Relaxed structures: R3m RbIO3(11-20) on Fm-3m BaSe(100)

3 cells of RbIO3(11-20) on 4 of BaSe(100), with [1-102] along [001]; the film is strained by +4.5% and −1.4% in the plane and −0.6% along its normal. The learned potential PET-MAD placed the film on the substrate, for up to three pairs of terminations. DFT then relaxed up to 6 Å on each side of the interface, with the rest of the substrate held and the rest of the film rigid, and the same atoms of each slab alone.

The interface (24 Ba, 18 I, 54 O, 18 Rb and 24 Se atoms), relaxed in r2SCAN+rVV10:
138
Lattice="4.6734 4.6734 0 -9.3468 9.3468 0 0 0 50.4" pbc="T T F"
Se 0.002 0.005 6.778
Ba -2.334 2.341 6.8
Ba 2.339 2.34 6.8
Se -4.672 4.679 6.778
Se 0.002 4.679 6.778
Ba -7.008 7.014 6.8
Ba -2.334 7.014 6.8
Se -4.672 9.352 6.778
Ba 0.003 0.005 10.03
Se -2.335 2.343 10.036
Se 2.338 2.343 10.036
Ba -4.67 4.679 10.03
Ba 0.003 4.679 10.03
Se -7.008 7.017 10.036
Se -2.335 7.017 10.036
Ba -4.67 9.352 10.03
Se 0 0 13.351
Ba -2.337 2.337 13.351
Ba 2.337 2.337 13.351
Se -4.673 4.673 13.351
Se 0 4.673 13.351
Ba -7.01 7.01 13.351
Ba -2.337 7.01 13.351
Se -4.673 9.347 13.351
Ba 0 0 16.655
Se -2.337 2.337 16.655
Se 2.337 2.337 16.655
Ba -4.673 4.673 16.655
Ba 0 4.673 16.655
Se -7.01 7.01 16.655
Se -2.337 7.01 16.655
Ba -4.673 9.347 16.655
Se -4.63 4.696 19.947
Ba -7.013 7.015 19.933
Ba -2.302 7.03 19.939
Se -4.689 9.35 19.871
Se 0.009 0.031 20.009
Ba 2.331 2.373 19.971
Ba 2.308 6.979 20.038
Se -0.041 4.644 20.061
Se -2.269 7.2 23.115
Ba -4.686 9.361 23.089
Ba -4.625 4.8 23.223
Se -6.903 11.739 23.17
Ba -9.246 9.357 23.315
Se -2.357 11.655 23.279
Ba -0.15 4.587 23.488
Se 2.227 6.887 23.773
O -5.312 8.931 25.617
O 0.545 3.144 25.804
O -1.874 5.324 25.779
O -4.676 5.475 25.942
O -8.126 8.877 26.064
I -6.609 7.885 26.343
Rb -2.67 8.278 26.641
I -3.249 4.588 26.68
Rb -5.912 11.559 26.749
I -0.304 1.872 26.753
Rb 0.674 5.666 27.004
O -1.665 2.797 27.51
O -6.209 8.345 28.06
O 0.816 1.842 28.166
O -3.061 5.511 28.229
O 2.834 4.462 28.539
O -3.508 10.644 28.495
O -0.487 7.719 28.552
O 0.43 4.891 29.843
I 1.859 3.752 29.901
Rb -5.34 6.046 29.9
I -1.34 6.901 29.936
Rb -8.347 9.019 29.943
I -4.423 9.982 29.916
O -5.837 11.125 29.931
O -2.804 7.969 30.039
Rb -2.183 2.887 30.158
O 2.748 4.471 31.311
O -0.368 7.587 31.311
O -3.483 10.702 31.311
O 0.411 2.137 31.726
O -2.705 5.253 31.726
O -5.821 8.368 31.726
I -0.584 1.458 33.088
O -2.084 2.547 33.086
I -3.7 4.573 33.088
Rb 0.181 5.235 33.089
O -5.2 5.663 33.086
I -6.815 7.689 33.088
Rb -2.934 8.35 33.089
O -8.316 8.779 33.086
Rb -6.05 11.466 33.089
O 0.411 2.134 34.45
O -2.705 5.25 34.45
O -5.82 8.366 34.45
O 2.747 4.474 34.865
O -0.368 7.589 34.865
O -3.484 10.705 34.865
Rb -2.155 2.898 36.228
I 1.753 3.794 36.227
O 0.252 4.884 36.225
Rb -5.271 6.014 36.228
I -1.363 6.91 36.227
O -2.863 8 36.225
Rb -8.386 9.129 36.228
I -4.479 10.026 36.227
O -5.979 11.115 36.225
O 2.748 4.471 37.589
O -0.368 7.587 37.589
O -3.483 10.702 37.589
O 0.411 2.137 38.004
O -2.705 5.253 38.004
O -5.821 8.368 38.004
I -0.557 1.398 39.376
O -2.012 2.518 39.363
I -3.672 4.514 39.376
Rb 0.166 5.137 39.363
O -5.128 5.634 39.363
I -6.788 7.629 39.376
Rb -2.95 8.253 39.363
O -8.243 8.75 39.363
Rb -6.065 11.368 39.363
O 0.327 2.111 40.815
O -2.789 5.227 40.815
O -5.905 8.342 40.815
O 2.616 4.346 40.929
O -0.499 7.461 40.929
O -3.615 10.577 40.929
Rb -2.042 2.984 42.479
Rb -5.157 6.1 42.479
Rb -8.273 9.216 42.479
I 1.951 3.957 42.584
O 0.394 4.934 42.557
I -1.165 7.072 42.584
O -2.722 8.05 42.557
I -4.281 10.188 42.584
O -5.838 11.166 42.557
O 3.048 4.995 43.587
O -0.067 8.111 43.587
O -3.183 11.226 43.587

The strained slab of R3m RbIO3(11-20) alone (18 I, 54 O and 18 Rb atoms), relaxed in r2SCAN+rVV10:
90
Lattice="4.6734 4.6734 0 -9.3468 9.3468 0 0 0 32" pbc="T T F"
O 0.729 2.681 7.097
O -2.386 5.797 7.097
O -5.502 8.912 7.096
I -0.36 1.673 8.11
O -1.889 2.668 8.142
I -3.476 4.788 8.11
O -5.004 5.783 8.142
I -6.591 7.904 8.109
O -8.12 8.899 8.142
Rb 0.325 5.36 8.198
Rb -2.791 8.476 8.198
Rb -5.906 11.591 8.198
O 0.323 2.085 9.734
O -2.793 5.201 9.734
O -5.908 8.316 9.734
O 2.725 4.511 9.857
O -0.391 7.627 9.857
O -3.506 10.743 9.857
Rb -2.112 2.885 11.318
I 1.842 3.808 11.287
O 0.404 4.926 11.289
Rb -5.228 6 11.318
I -1.273 6.924 11.287
O -2.712 8.042 11.289
Rb -8.344 9.116 11.318
I -4.389 10.04 11.287
O -5.827 11.158 11.289
O 2.795 4.542 12.654
O -0.32 7.657 12.654
O -3.436 10.773 12.654
O 0.458 2.208 13.069
O -2.658 5.323 13.069
O -5.773 8.439 13.069
I -0.537 1.528 14.43
O -2.037 2.618 14.428
I -3.652 4.644 14.43
Rb 0.229 5.305 14.431
O -5.152 5.734 14.428
I -6.768 7.76 14.43
Rb -2.887 8.421 14.431
O -8.268 8.849 14.428
Rb -6.002 11.537 14.431
O 0.459 2.205 15.793
O -2.657 5.321 15.793
O -5.773 8.436 15.793
O 2.795 4.544 16.207
O -0.321 7.66 16.207
O -3.436 10.776 16.207
Rb -2.108 2.969 17.57
I 1.8 3.865 17.569
O 0.3 4.955 17.567
Rb -5.223 6.084 17.57
I -1.315 6.981 17.569
O -2.816 8.07 17.567
Rb -8.339 9.2 17.57
I -4.431 10.096 17.569
O -5.931 11.186 17.567
O 2.795 4.542 18.932
O -0.32 7.657 18.932
O -3.436 10.773 18.932
O 0.458 2.208 19.346
O -2.658 5.323 19.346
O -5.773 8.439 19.346
I -0.509 1.469 20.718
O -1.964 2.589 20.706
I -3.625 4.584 20.718
Rb 0.213 5.208 20.706
O -5.08 5.705 20.706
I -6.74 7.7 20.718
Rb -2.902 8.323 20.706
O -8.196 8.82 20.706
Rb -6.018 11.439 20.706
O 0.374 2.182 22.158
O -2.741 5.297 22.158
O -5.857 8.413 22.158
O 2.664 4.417 22.272
O -0.452 7.532 22.272
O -3.567 10.648 22.272
Rb -1.994 3.055 23.821
Rb -5.11 6.17 23.821
Rb -8.225 9.286 23.821
I 1.998 4.028 23.926
O 0.441 5.005 23.9
I -1.117 7.143 23.926
O -2.674 8.121 23.9
I -4.233 10.259 23.926
O -5.79 11.236 23.9
O 3.096 5.066 24.93
O -0.02 8.181 24.93
O -3.135 11.297 24.93
